Relaxed point defects in Ag2HfF6 (P-62m)

Each is one defect in a periodic cell, named by the atoms that it adds and removes. Nearby atoms may have rearranged, and its site needn't be the most stable one. Unless it was free, the lattice is the bulk crystal's, which may come from another functional.

F in place of one Hf atom (Ag18F55Hf8, charge -5), loosely relaxed in r2SCAN:
81
Lattice="0 0 -10.2325 0 -10.6404 0 -9.2148 -5.3202 0" pbc="T T T"
F -3.75 -6.537 -10.212
Ag -3.001 -8.907 -10.147
Ag -2.99 -1.728 -10.145
Ag -6.469 -14.261 -9.951
Ag -6.443 -7.024 -9.986
F -8.156 -13.316 -8.509
F -5.149 -12.412 -8.524
F -8.128 -10.653 -8.534
Hf -6.144 -10.643 -8.532
F -2.7 -10.635 -8.528
F -5.15 -8.87 -8.535
F -8.121 -7.991 -8.542
F -1.972 -7.05 -8.517
F -7.355 -5.34 -8.536
F -4.942 -5.275 -8.521
Hf -3 -5.317 -8.525
F -1.972 -3.583 -8.53
Ag -6.454 -14.256 -7.07
Ag -6.441 -7.029 -7.093
Ag -2.997 -12.365 -6.909
Ag -2.999 -8.903 -6.911
F -6.789 -11.825 -6.751
F -4.753 -10.635 -6.8
F -6.789 -9.456 -6.757
F -3.754 -6.528 -6.821
F -1.664 -5.315 -6.755
F -3.732 -4.082 -6.809
Ag -9.208 -12.421 -6.674
Ag -9.205 -8.85 -6.702
F -0.715 -9.36 -6.494
F -0.704 -1.276 -6.524
F -7.552 -5.334 -5.998
F -5.065 -12.426 -5.102
F -2.292 -10.66 -5.062
F -8.171 -10.631 -5.078
Hf -6.094 -10.644 -5.114
Hf -0.091 -10.649 -5.097
F -5.075 -8.856 -5.095
F -2.116 -7.093 -5.086
F -5.122 -5.292 -5.124
Hf -3.129 -5.316 -5.132
F -2.098 -3.552 -5.062
F -8.222 -13.946 -4.903
F -8.242 -7.351 -4.903
Ag -6.24 -14.228 -3.399
Ag -3.113 -12.434 -3.408
F -6.792 -11.841 -3.419
F -4.728 -10.643 -3.418
F -6.794 -9.448 -3.405
F -0.832 -9.443 -3.424
Ag -3.117 -8.849 -3.419
Ag -6.24 -7.062 -3.415
Ag -0.045 -7.054 -3.426
F -3.839 -6.518 -3.423
F -7.939 -5.325 -3.418
F -1.737 -5.334 -3.405
F -3.831 -4.12 -3.396
Ag -0.042 -3.599 -3.402
F -0.825 -1.204 -3.412
F -8.246 -13.936 -1.936
F -8.23 -7.34 -1.924
F -2.29 -10.646 -1.772
F -5.067 -12.428 -1.733
F -8.171 -10.656 -1.747
Hf -6.093 -10.65 -1.712
Hf -0.091 -10.639 -1.735
F -5.063 -8.866 -1.727
F -2.128 -7.103 -1.737
F -5.119 -5.341 -1.693
Hf -3.128 -5.326 -1.681
F -2.092 -3.559 -1.746
F -7.549 -5.313 -0.839
F -0.713 -9.36 -0.327
F -0.703 -1.272 -0.315
Ag -9.203 -12.43 -0.127
F -6.784 -11.838 -0.072
F -6.79 -9.462 -0.08
Ag -9.209 -8.855 -0.145
F -1.663 -5.327 -0.062
F -4.752 -10.646 -0.025
F -3.736 -4.091 -0.014

F in place of one Hf atom (Ag18F55Hf8, charge -4, atomic moments summing to 1 μB), loosely relaxed in r2SCAN:
81
Lattice="0 0 -10.2325 0 -10.6404 0 -9.2148 -5.3202 0" pbc="T T T"
F -4.779 -10.711 -10.224
F -3.757 -6.566 -10.189
Ag -2.965 -8.932 -10.138
Ag -2.982 -1.739 -10.14
Ag -6.772 -14.293 -9.668
F -8.175 -8.002 -8.751
F -5.214 -8.839 -8.596
F -7.489 -5.354 -8.551
F -1.994 -3.592 -8.572
F -5.205 -12.448 -8.457
F -8.148 -10.656 -8.528
Hf -6.163 -10.648 -8.526
F -2.702 -10.635 -8.529
F -1.996 -7.041 -8.482
F -5.03 -5.276 -8.525
Hf -3.05 -5.314 -8.526
F -8.175 -13.316 -8.297
Ag -6.784 -7.011 -7.367
Ag -2.959 -12.339 -6.918
Ag -2.994 -8.89 -6.919
F -4.778 -10.574 -6.829
F -6.808 -9.363 -6.776
F -3.776 -6.487 -6.807
F -1.671 -5.278 -6.766
F -3.737 -4.053 -6.84
Ag -0.024 -3.508 -6.763
Ag -6.25 -14.136 -6.745
F -6.829 -11.751 -6.717
Ag -0.04 -7.076 -6.575
F -0.615 -1.231 -6.619
F -0.725 -9.339 -6.449
F -7.492 -5.315 -6.044
F -5.043 -12.365 -5.139
F -2.226 -10.753 -5.062
Hf -0.047 -10.661 -5.105
Hf -6.106 -10.591 -5.108
F -8.18 -10.538 -5.069
F -5.076 -8.832 -5.074
F -2.079 -7.07 -5.118
Hf -3.109 -5.29 -5.128
F -5.102 -5.191 -5.104
F -2.102 -3.522 -5.058
F -8.162 -13.962 -4.922
F -8.255 -7.32 -4.93
F -6.788 -11.844 -3.463
F -0.788 -9.444 -3.464
Ag -3.089 -8.863 -3.464
F -3.807 -6.525 -3.479
Ag -6.205 -14.217 -3.385
F -4.725 -10.643 -3.412
F -6.791 -9.446 -3.359
Ag -6.204 -7.071 -3.43
Ag -0.031 -7.066 -3.446
F -7.893 -5.319 -3.418
F -1.708 -5.334 -3.41
Ag -0.023 -3.579 -3.386
Ag -3.083 -1.779 -3.358
F -0.778 -1.197 -3.371
F -3.799 -4.115 -3.346
F -8.269 -13.953 -1.906
F -8.157 -7.319 -1.907
F -5.07 -12.454 -1.751
F -8.181 -10.755 -1.752
F -2.228 -10.539 -1.766
Hf -6.107 -10.699 -1.714
Hf -0.049 -10.614 -1.73
F -5.048 -8.923 -1.68
F -2.133 -7.135 -1.745
F -5.099 -5.443 -1.718
Hf -3.107 -5.353 -1.695
F -2.053 -3.583 -1.72
F -7.484 -5.31 -0.811
F -0.71 -1.297 -0.377
Ag -0.039 -3.567 -0.256
F -0.62 -9.408 -0.213
F -6.832 -9.543 -0.101
Ag -6.273 -7.141 -0.064
Ag -0.019 -7.138 -0.051
F -1.673 -5.366 -0.056
F -6.802 -11.934 -0.047
F -3.759 -4.134 -0.035

Ag in place of one F atom (Ag19F53Hf9, charge +2), loosely relaxed in r2SCAN:
81
Lattice="0 0 -10.2325 0 -10.6404 0 -9.2148 -5.3202 0" pbc="T T T"
F -4.756 -10.639 -10.168
F -0.612 -9.426 -10.163
F -0.612 -1.213 -10.164
Ag -3.062 -12.401 -10.11
Ag -3.058 -8.879 -10.119
F -3.74 -6.484 -9.906
F -3.759 -4.137 -9.836
F -7.898 -14.365 -8.525
F -5.251 -12.482 -8.529
F -8.194 -10.639 -8.529
Hf -6.191 -10.639 -8.528
F -2.046 -10.641 -8.528
F -5.252 -8.798 -8.528
F -1.516 -7.003 -8.541
F -7.898 -6.916 -8.527
Hf -9.172 -5.32 -8.525
Ag -5.767 -5.331 -8.524
Hf -2.585 -5.318 -8.527
F -1.511 -3.637 -8.517
F -3.768 -6.501 -7.234
F -3.743 -4.15 -7.161
Ag -3.059 -12.401 -6.94
F -4.756 -10.642 -6.889
F -0.617 -9.425 -6.891
Ag -3.064 -8.877 -6.947
F -0.613 -1.213 -6.889
F -6.852 -11.824 -6.759
F -6.856 -9.462 -6.756
Ag -6.156 -14.054 -6.592
Ag -9.162 -12.427 -6.618
Ag -9.166 -8.859 -6.6
Ag -6.165 -7.235 -6.587
F -7.73 -5.32 -6.642
F -1.636 -5.332 -6.624
F -5.131 -5.337 -5.345
F -2.046 -10.641 -5.216
F -2.328 -7.148 -5.158
F -8.252 -14.137 -5.054
F -5.053 -12.406 -5.132
Hf -6.113 -10.643 -5.098
Hf -0.026 -10.639 -5.107
F -5.057 -8.88 -5.131
F -8.25 -7.141 -5.051
Hf -3.142 -5.309 -5.104
F -2.278 -3.488 -5.145
F -8.195 -10.645 -5.038
Ag -6.217 -14.167 -3.411
Ag -3.089 -12.412 -3.408
F -6.796 -11.859 -3.411
F -4.722 -10.643 -3.412
F -6.798 -9.423 -3.413
F -0.75 -9.444 -3.41
Ag -3.091 -8.87 -3.414
Ag -6.216 -7.117 -3.413
Ag -0.028 -7.084 -3.411
F -3.926 -6.483 -3.4
F -7.837 -5.32 -3.412
F -1.777 -5.32 -3.415
F -3.925 -4.153 -3.424
Ag -0.027 -3.556 -3.41
F -0.748 -1.192 -3.409
F -8.247 -14.14 -1.769
F -8.194 -10.638 -1.786
F -8.247 -7.141 -1.769
F -5.056 -12.404 -1.69
Hf -6.111 -10.641 -1.726
Hf -0.023 -10.639 -1.714
F -5.054 -8.877 -1.694
F -2.276 -7.15 -1.683
Hf -3.142 -5.329 -1.721
F -2.319 -3.494 -1.672
F -2.045 -10.64 -1.603
F -5.132 -5.298 -1.482
Ag -6.161 -14.048 -0.216
Ag -9.163 -12.423 -0.221
Ag -9.161 -8.852 -0.212
Ag -6.154 -7.226 -0.242
F -7.728 -5.321 -0.177
F -1.633 -5.308 -0.2
F -6.854 -11.818 -0.066
F -6.853 -9.455 -0.068

Ag in place of one F atom (Ag19F53Hf9, charge +1, atomic moments summing to 0.7 μB), loosely relaxed in r2SCAN:
81
Lattice="0 0 -10.2325 0 -10.6404 0 -9.2148 -5.3202 0" pbc="T T T"
Ag -3.094 -12.412 -10.171
F -4.744 -10.638 -10.231
Ag -3.093 -8.865 -10.172
F -3.632 -6.492 -9.962
F -3.638 -4.131 -9.919
F -8.195 -14.223 -8.528
F -5.158 -12.427 -8.528
F -8.17 -10.636 -8.528
Hf -6.158 -10.639 -8.527
F -2.09 -10.644 -8.528
Hf -0.034 -10.64 -8.527
F -5.161 -8.851 -8.527
F -8.197 -7.058 -8.527
F -1.503 -7.012 -8.541
Ag -5.61 -5.33 -8.528
Hf -2.553 -5.319 -8.528
F -1.504 -3.625 -8.517
F -3.638 -6.507 -7.141
F -3.633 -4.146 -7.095
Ag -3.093 -12.415 -6.881
Ag -3.095 -8.867 -6.888
F -6.829 -11.827 -6.788
F -4.744 -10.641 -6.824
F -6.832 -9.456 -6.784
F -0.737 -9.433 -6.814
F -7.872 -5.319 -6.756
F -0.734 -1.206 -6.812
Ag -6.196 -14.095 -6.688
Ag -9.128 -12.471 -6.658
Ag -6.2 -7.194 -6.685
Ag -9.131 -8.815 -6.643
F -1.541 -5.33 -6.634
F -5.082 -5.347 -5.317
F -8.225 -14.172 -5.076
F -5.105 -12.435 -5.113
F -8.186 -10.644 -5.075
Hf -6.123 -10.642 -5.102
F -2.102 -10.642 -5.117
Hf -0.06 -10.638 -5.109
F -5.108 -8.851 -5.111
F -8.223 -7.105 -5.074
F -2.228 -7.142 -5.115
Hf -3.085 -5.316 -5.122
F -2.189 -3.5 -5.116
Ag -6.193 -14.194 -3.412
Ag -3.103 -12.425 -3.418
F -6.824 -11.854 -3.411
F -4.742 -10.642 -3.412
F -6.826 -9.427 -3.412
F -0.741 -9.428 -3.411
Ag -3.105 -8.855 -3.407
Ag -6.191 -7.088 -3.411
Ag -0.013 -7.092 -3.411
F -3.872 -6.485 -3.394
F -7.852 -5.32 -3.412
F -1.726 -5.32 -3.413
F -3.872 -4.151 -3.433
Ag -0.013 -3.549 -3.412
F -0.739 -1.21 -3.412
F -8.222 -14.176 -1.748
F -5.105 -12.432 -1.709
F -8.186 -10.639 -1.748
Hf -6.123 -10.641 -1.721
F -2.102 -10.642 -1.706
Hf -0.06 -10.639 -1.715
F -5.106 -8.848 -1.712
F -8.224 -7.108 -1.75
F -2.192 -7.139 -1.709
Hf -3.085 -5.322 -1.704
F -2.226 -3.497 -1.711
F -5.081 -5.291 -1.509
Ag -9.13 -12.468 -0.181
Ag -9.129 -8.811 -0.167
Ag -6.198 -7.186 -0.15
F -1.542 -5.309 -0.191
Ag -6.196 -14.088 -0.124
F -7.873 -5.322 -0.066
F -6.83 -11.823 -0.036
F -6.83 -9.452 -0.039
F -0.736 -9.435 -0.01
F -0.734 -1.207 -0.01

Ag in place of one Hf atom (Ag19F54Hf8, charge -3), loosely relaxed in r2SCAN:
81
Lattice="0 0 -10.2325 0 -10.6404 0 -9.2148 -5.3202 0" pbc="T T T"
Ag -6.211 -14.194 -10.193
Ag -9.185 -12.476 -10.19
Ag -3.034 -12.36 -10.186
Ag -3.035 -8.924 -10.193
Ag -9.186 -8.809 -10.192
Ag -6.208 -7.092 -10.202
F -3.768 -6.529 -10.231
F -1.673 -5.321 -10.23
F -3.77 -4.112 -10.229
F -7.951 -13.782 -8.528
F -5.123 -12.406 -8.526
F -8.183 -10.641 -8.53
Hf -6.145 -10.642 -8.528
F -2.53 -10.639 -8.525
F -5.126 -8.877 -8.53
F -7.948 -7.501 -8.532
F -2.052 -7.087 -8.529
Ag -9.209 -5.323 -8.528
F -5.109 -5.322 -8.528
Hf -3.07 -5.322 -8.528
F -2.052 -3.556 -8.527
Ag -6.21 -14.191 -6.86
Ag -9.187 -12.476 -6.866
Ag -3.036 -12.359 -6.862
Ag -3.033 -8.922 -6.86
Ag -9.186 -8.807 -6.871
Ag -6.209 -7.092 -6.861
F -6.829 -11.826 -6.802
F -4.774 -10.639 -6.799
F -6.83 -9.454 -6.802
F -3.768 -6.53 -6.825
F -1.673 -5.322 -6.826
F -3.77 -4.112 -6.826
F -0.749 -9.343 -6.501
F -7.706 -5.321 -6.487
F -0.752 -1.301 -6.499
F -5.118 -12.422 -5.109
F -8.201 -10.641 -5.108
Hf -6.148 -10.642 -5.115
Hf -0.002 -10.64 -5.1
F -5.119 -8.86 -5.107
F -2.055 -7.082 -5.112
F -5.102 -5.322 -5.112
Hf -3.068 -5.322 -5.124
F -2.056 -3.56 -5.113
F -8.133 -14.075 -4.986
F -2.178 -10.639 -4.992
F -8.133 -7.209 -4.989
F -6.834 -11.838 -3.414
F -4.762 -10.642 -3.413
F -6.835 -9.446 -3.409
F -0.703 -9.432 -3.41
Ag -3.064 -8.873 -3.409
Ag -6.155 -7.089 -3.412
Ag -0.002 -7.106 -3.409
F -3.767 -6.527 -3.411
F -7.817 -5.323 -3.414
F -1.677 -5.321 -3.412
F -3.769 -4.114 -3.412
Ag -6.155 -3.555 -3.413
Ag -0.003 -3.539 -3.414
Ag -3.064 -1.77 -3.414
F -0.702 -1.21 -3.415
F -8.129 -14.077 -1.837
F -2.178 -10.646 -1.834
F -8.134 -7.211 -1.839
F -5.117 -12.422 -1.717
F -8.201 -10.648 -1.715
Hf -6.147 -10.644 -1.709
F -5.114 -8.864 -1.716
F -2.055 -7.081 -1.71
F -5.103 -5.32 -1.711
Hf -3.069 -5.321 -1.699
F -2.056 -3.56 -1.71
Hf 0 -0.002 -1.727
F -0.751 -9.342 -0.329
F -7.708 -5.324 -0.336
F -0.751 -1.301 -0.325
F -6.827 -11.829 -0.02
F -4.773 -10.643 -0.024
F -6.829 -9.456 -0.025

Ag in place of one Hf atom (Ag19F54Hf8, charge -2, atomic moments summing to 1 μB), relaxed in r2SCAN:
81
Lattice="0 0 -10.2325 0 -10.6404 0 -9.2148 -5.3202 0" pbc="T T T"
Ag -6.214 -14.194 -10.19
Ag -9.185 -12.476 -10.191
Ag -3.031 -12.358 -10.179
Ag -3.035 -8.922 -10.194
Ag -9.186 -8.807 -10.187
Ag -6.208 -7.092 -10.198
F -3.77 -6.531 -10.227
F -1.669 -5.32 -10.226
F -3.772 -4.107 -10.225
F -7.958 -13.786 -8.529
F -5.119 -12.416 -8.527
F -8.197 -10.642 -8.53
Hf -6.143 -10.641 -8.528
F -2.538 -10.641 -8.527
Ag -0.01 -10.644 -8.528
F -5.12 -8.868 -8.529
F -7.955 -7.502 -8.529
F -2.047 -7.095 -8.53
F -5.119 -5.323 -8.528
Hf -3.072 -5.323 -8.527
F -2.047 -3.55 -8.527
Ag -6.211 -14.19 -6.862
Ag -9.186 -12.478 -6.87
Ag -3.035 -12.362 -6.863
Ag -3.031 -8.926 -6.871
Ag -9.188 -8.809 -6.868
Ag -6.212 -7.091 -6.865
F -6.831 -11.829 -6.812
F -4.771 -10.64 -6.807
F -6.832 -9.452 -6.811
F -3.77 -6.535 -6.831
F -1.669 -5.323 -6.83
F -3.772 -4.109 -6.83
F -0.74 -9.351 -6.567
F -0.741 -1.29 -6.569
F -7.716 -5.319 -6.545
F -5.117 -12.421 -5.116
F -8.201 -10.642 -5.117
Hf -6.147 -10.64 -5.115
F -5.117 -8.86 -5.115
F -2.053 -7.089 -5.12
Hf -9.213 -5.32 -5.108
F -5.107 -5.323 -5.12
Hf -3.069 -5.323 -5.123
F -2.053 -3.556 -5.122
F -8.148 -14.096 -5.014
F -2.147 -10.64 -5.024
F -8.147 -7.186 -5.017
F -6.834 -11.839 -3.413
F -4.758 -10.642 -3.413
F -6.837 -9.444 -3.41
F -0.702 -9.434 -3.411
Ag -3.063 -8.875 -3.409
Ag -6.155 -7.09 -3.411
Ag -0.003 -7.106 -3.409
F -3.766 -6.527 -3.411
F -7.819 -5.323 -3.413
F -1.677 -5.321 -3.412
F -3.768 -4.114 -3.413
Ag -6.154 -3.554 -3.414
Ag -0.003 -3.538 -3.414
Ag -3.062 -1.769 -3.414
F -0.701 -1.208 -3.415
F -8.142 -14.099 -1.81
F -2.148 -10.648 -1.801
F -8.151 -7.187 -1.809
F -5.116 -12.422 -1.709
F -8.201 -10.647 -1.707
Hf -6.145 -10.643 -1.71
F -5.113 -8.863 -1.709
F -2.052 -7.085 -1.703
F -5.107 -5.319 -1.704
Hf -3.069 -5.32 -1.702
F -2.053 -3.554 -1.702
Hf 0.001 -0.001 -1.717
F -0.741 -9.35 -0.264
F -7.718 -5.322 -0.278
F -0.741 -1.289 -0.252
F -6.829 -11.831 -0.011
F -4.77 -10.643 -0.015
F -6.831 -9.453 -0.015

Hf in place of one F atom (Ag18F53Hf10, charge +1), loosely relaxed in r2SCAN:
81
Lattice="0 0 -10.2325 0 -10.6404 0 -9.2148 -5.3202 0" pbc="T T T"
F -6.64 -11.938 -10.214
F -6.825 -9.586 -10.132
F -3.453 -6.38 -9.976
Ag -5.796 -7.388 -9.86
F -3.273 -4.06 -9.93
Ag -5.504 -3.387 -9.464
Hf -0.872 -10.612 -8.552
F -2.751 -10.516 -8.558
F -8.6 -6.7 -8.621
Hf -6.976 -5.345 -8.583
F -8.56 -14.58 -8.53
F -4.692 -12.012 -8.514
F -8.26 -10.927 -8.513
Hf -6.231 -10.763 -8.508
F -4.868 -9.334 -8.513
F -1.43 -7.125 -8.541
Hf -2.327 -5.334 -8.533
F -1.172 -3.697 -8.529
Ag -5.792 -7.326 -7.169
F -3.431 -6.442 -7.106
F -3.323 -4.141 -7.118
F -6.812 -9.542 -6.903
F -0.978 -1.181 -6.859
F -6.696 -11.876 -6.782
F -0.95 -9.457 -6.796
Ag -5.83 -3.511 -6.83
Ag -9.027 -12.548 -6.675
F -7.78 -5.392 -6.716
Ag -9.029 -8.752 -6.635
Ag -3.309 -8.748 -6.558
F -1.341 -5.381 -6.612
Ag -3.312 -12.518 -6.504
F -4.618 -10.612 -6.309
F -4.938 -5.304 -5.351
F -8.276 -14.228 -5.171
F -8.239 -10.641 -5.173
F -2.174 -10.66 -5.061
Hf -0.133 -10.636 -5.094
F -5.455 -8.652 -5.068
F -2.152 -7.168 -5.074
F -8.377 -7.088 -5.101
Hf -2.958 -5.308 -5.144
F -2.007 -3.506 -5.103
Hf -6.214 -10.625 -5.043
F -5.279 -12.551 -4.939
Ag -3.187 -12.413 -3.467
F -0.79 -9.399 -3.496
Ag -0.023 -7.11 -3.473
F -3.732 -4.125 -3.468
F -6.952 -11.821 -3.412
F -4.825 -10.539 -3.409
F -6.993 -9.455 -3.378
Ag -3.21 -8.781 -3.425
Ag -6.216 -7.01 -3.361
F -3.82 -6.447 -3.374
F -7.92 -5.303 -3.425
F -1.634 -5.35 -3.427
Ag -0.04 -3.506 -3.398
F -0.814 -1.173 -3.405
Ag -6.162 -3.638 -3.319
F -5.244 -12.515 -1.885
F -8.385 -14.13 -1.776
Hf -0.139 -10.581 -1.784
F -2.178 -10.521 -1.84
F -2.032 -3.499 -1.779
Hf -6.203 -10.656 -1.747
F -5.444 -8.668 -1.71
F -2.131 -7.164 -1.738
F -8.364 -7.037 -1.712
Hf -2.961 -5.306 -1.7
F -8.221 -10.72 -1.609
F -4.909 -5.12 -1.448
Ag -3.274 -12.463 -0.464
F -4.603 -10.603 -0.481
Ag -9.045 -8.748 -0.253
Ag -3.3 -8.714 -0.25
F -1.345 -5.354 -0.227
F -7.737 -5.248 -0.213
Ag -8.997 -12.543 -0.109
F -1.006 -1.13 -0.068
F -0.937 -9.425 -0.045

Hf in place of one F atom (Ag18F53Hf10, charge +3), loosely relaxed in r2SCAN:
81
Lattice="0 0 -10.2325 0 -10.6404 0 -9.2148 -5.3202 0" pbc="T T T"
F -0.943 -9.455 -10.204
F -0.938 -1.187 -10.2
F -4.802 -10.644 -10.128
Ag -5.996 -7.129 -10.129
Ag -5.994 -3.519 -10.108
Ag -9.148 -12.494 -10.002
Ag -3.283 -12.476 -10.034
Ag -9.145 -8.788 -10.001
Ag -3.289 -8.806 -10.039
F -1.468 -5.321 -10.009
F -8.123 -14.533 -8.833
F -8.119 -6.745 -8.83
F -8.248 -10.64 -8.555
F -5.033 -5.327 -8.588
F -5.266 -12.506 -8.495
Hf -6.214 -10.641 -8.533
F -2.283 -10.641 -8.456
Hf -0.245 -10.641 -8.456
F -5.274 -8.774 -8.501
Hf -2.997 -5.32 -8.463
F -2.063 -7.152 -8.413
F -2.054 -3.492 -8.41
F -4.819 -10.638 -6.88
F -0.752 -9.402 -6.881
F -0.748 -1.237 -6.878
Ag -3.172 -12.449 -6.822
F -6.928 -11.851 -6.846
F -6.929 -9.429 -6.843
Ag -3.177 -8.829 -6.819
Ag -0.018 -7.088 -6.816
Ag -6.182 -7.033 -6.829
F -7.905 -5.317 -6.768
F -1.657 -5.323 -6.774
F -3.796 -4.142 -6.75
Ag -6.182 -3.61 -6.832
Ag -0.019 -3.554 -6.813
F -3.795 -6.496 -6.742
F -5.202 -12.467 -5.245
Hf -6.205 -10.641 -5.182
Hf -0.032 -10.639 -5.155
F -5.203 -8.815 -5.234
F -8.348 -14.15 -5.109
F -8.236 -10.644 -5.117
F -2.041 -10.637 -5.126
F -8.341 -7.126 -5.109
F -2.025 -7.142 -5.123
Hf -2.971 -5.32 -5.061
F -2.027 -3.498 -5.129
F -5.024 -5.314 -4.876
Ag -3.185 -12.441 -3.657
Ag -5.849 -13.983 -3.578
F -4.758 -10.646 -3.583
Ag -3.188 -8.839 -3.648
Ag -5.849 -7.304 -3.56
F -7.747 -5.314 -3.614
Ag -9.116 -12.454 -3.467
F -6.819 -11.852 -3.454
Ag -9.117 -8.827 -3.472
F -1.461 -5.319 -3.5
F -6.822 -9.438 -3.449
F -0.817 -9.43 -3.293
F -0.815 -1.207 -3.302
F -3.498 -6.526 -3.24
F -3.495 -4.108 -3.243
Hf -6.664 -5.319 -1.884
F -5.083 -12.37 -1.729
F -2.674 -10.652 -1.699
F -8.175 -10.65 -1.747
Hf -6.163 -10.648 -1.72
Hf -0.733 -10.643 -1.669
F -5.074 -8.934 -1.731
F -4.777 -5.303 -1.673
F -1.563 -7.025 -1.629
Hf -2.609 -5.318 -1.638
F -1.566 -3.61 -1.627
F -8.286 -14.725 -1.482
F -8.286 -6.558 -1.49
F -3.532 -6.506 -0.056
F -6.859 -11.865 -0.026
F -6.86 -9.424 -0.034
F -3.529 -4.132 -0.047

Hf in place of one F atom (Ag18F53Hf10, charge +5), loosely relaxed in r2SCAN:
81
Lattice="0 0 -10.2325 0 -10.6404 0 -9.2148 -5.3202 0" pbc="T T T"
Ag -5.485 -13.597 -10.223
F -6.897 -11.865 -10.229
Ag -5.469 -7.697 -10.231
F -7.762 -14.743 -8.973
F -7.765 -6.554 -8.97
F -5.3 -5.324 -8.8
F -2.251 -10.642 -8.619
F -8.262 -10.639 -8.549
Hf -6.223 -10.639 -8.469
F -1.895 -7.075 -8.493
Hf -2.911 -5.319 -8.502
F -1.893 -3.566 -8.492
F -5.118 -12.362 -8.397
Hf -0.271 -10.644 -8.436
F -5.132 -8.909 -8.386
F -0.745 -9.324 -7.024
F -3.871 -6.492 -7.004
F -3.873 -4.149 -7.008
F -0.747 -1.315 -7.015
F -6.937 -11.856 -6.839
F -6.942 -9.432 -6.828
F -7.954 -5.324 -6.822
Ag -6.189 -14.149 -6.695
Ag -3.209 -12.44 -6.715
F -4.832 -10.642 -6.725
Ag -3.208 -8.845 -6.717
Ag -6.187 -7.139 -6.689
Ag -0.049 -7.014 -6.738
F -1.757 -5.322 -6.712
Ag -0.052 -3.633 -6.722
F -8.323 -14.155 -5.123
F -5.261 -12.478 -5.117
F -8.284 -10.655 -5.12
Hf -6.227 -10.645 -5.116
F -1.927 -10.635 -5.122
F -5.256 -8.814 -5.115
F -8.318 -7.135 -5.123
F -2.323 -7.145 -5.119
Hf -9.182 -5.325 -5.125
F -5.217 -5.322 -5.122
Hf -3.206 -5.323 -5.12
F -2.325 -3.5 -5.12
Ag -6.19 -14.149 -3.545
Ag -3.212 -12.442 -3.521
F -4.834 -10.646 -3.504
Ag -3.211 -8.845 -3.522
Ag -6.188 -7.14 -3.549
Ag -0.052 -7.014 -3.508
F -1.758 -5.322 -3.525
Ag -0.052 -3.634 -3.512
F -6.94 -11.857 -3.397
F -6.945 -9.434 -3.405
F -7.957 -5.324 -3.425
F -0.746 -9.322 -3.221
F -3.872 -6.492 -3.236
F -3.874 -4.15 -3.234
F -0.749 -1.318 -3.23
F -5.131 -12.374 -1.834
Hf -6.223 -10.642 -1.765
Hf -0.272 -10.645 -1.813
F -5.137 -8.907 -1.849
F -8.262 -10.643 -1.682
F -1.899 -7.077 -1.746
Hf -2.915 -5.32 -1.737
F -1.898 -3.565 -1.748
F -2.253 -10.643 -1.632
F -5.297 -5.325 -1.439
F -7.761 -14.741 -1.276
F -7.763 -6.555 -1.277
Ag -9.203 -12.379 -0.002
F -4.837 -10.631 -0.004
F -0.614 -9.464 -0.009
F -6.9 -9.409 0
Ag -9.203 -8.905 -0.001
Ag -2.998 -8.887 -0.012
F -3.625 -6.506 -0.001
Hf -6.687 -5.331 -0.005
F -1.593 -5.32 -0.005
F -3.628 -4.134 -0.002
Ag -3.009 -1.753 -0.012
F -0.617 -1.181 -0.009

Hf in place of one F atom (Ag18F53Hf10, charge +2, atomic moments summing to 0.8 μB), loosely relaxed in r2SCAN:
81
Lattice="0 0 -10.2325 0 -10.6404 0 -9.2148 -5.3202 0" pbc="T T T"
Ag -3.316 -12.527 -10.198
F -6.854 -9.308 -10.182
F -3.5 -6.581 -10.217
Ag -6.04 -14.076 -10.062
F -4.784 -10.551 -10.124
F -0.774 -9.475 -10.143
Ag -9.175 -8.805 -10.134
Ag -9.043 -12.504 -10.015
Ag -5.976 -7.041 -10.015
F -1.44 -5.37 -10.042
Ag -3.187 -8.825 -9.933
F -8.175 -6.891 -8.832
F -8.114 -14.585 -8.647
F -4.986 -5.314 -8.565
F -5.26 -12.457 -8.51
F -2.289 -10.715 -8.51
Hf -0.25 -10.739 -8.493
F -8.226 -10.643 -8.54
Hf -6.196 -10.585 -8.526
F -5.204 -8.742 -8.454
Hf -2.937 -5.36 -8.484
F -2.091 -3.508 -8.463
F -1.902 -7.176 -8.434
F -4.811 -10.591 -6.877
F -0.811 -9.524 -6.866
F -6.925 -9.374 -6.859
Ag -6.095 -6.997 -6.856
F -3.676 -6.564 -6.858
Ag -0.019 -3.58 -6.854
F -0.789 -1.337 -6.949
Ag -9.17 -12.473 -6.846
F -6.892 -11.819 -6.809
Ag -3.147 -8.867 -6.844
F -1.6 -5.328 -6.8
Ag -6.166 -3.659 -6.806
Ag -3.22 -1.867 -6.84
F -7.928 -5.476 -6.749
F -3.762 -4.199 -6.714
F -5.219 -8.735 -5.256
F -8.33 -14.251 -5.173
F -5.134 -12.322 -5.205
Hf -6.216 -10.552 -5.168
F -1.933 -7.176 -5.179
Hf -0.101 -0.073 -5.195
F -2.078 -10.961 -5.103
F -8.239 -10.59 -5.132
Hf -2.908 -5.378 -5.069
F -2.013 -3.554 -5.076
F -8.512 -7.21 -5.027
F -4.932 -5.567 -4.993
Ag -5.963 -13.93 -3.855
Ag -3.209 -8.865 -3.806
Ag -5.958 -7.153 -3.571
Ag -9.05 -12.507 -3.524
F -4.785 -10.512 -3.532
F -0.949 -9.491 -3.515
F -6.843 -9.298 -3.479
F -1.421 -5.418 -3.48
F -6.821 -11.698 -3.423
Ag -9.165 -8.853 -3.381
F -8.164 -5.441 -3.406
Ag -3.31 -1.914 -3.446
F -3.437 -6.642 -3.263
F -3.52 -4.279 -3.242
F -1.02 -1.398 -2.911
Hf -6.619 -4.976 -1.95
F -8.385 -14.368 -1.718
F -5.026 -12.195 -1.728
F -8.158 -10.496 -1.715
Hf -6.141 -10.502 -1.714
Hf -0.674 -10.498 -1.737
F -5.172 -8.731 -1.696
F -4.828 -5.6 -1.657
Hf -2.637 -5.446 -1.653
F -2.611 -10.277 -1.646
F -1.548 -7.136 -1.607
F -1.637 -3.715 -1.649
F -8.1 -6.145 -1.135
F -6.827 -11.733 -0.052
F -3.534 -4.23 -0.113
F -0.989 -1.181 -0.093
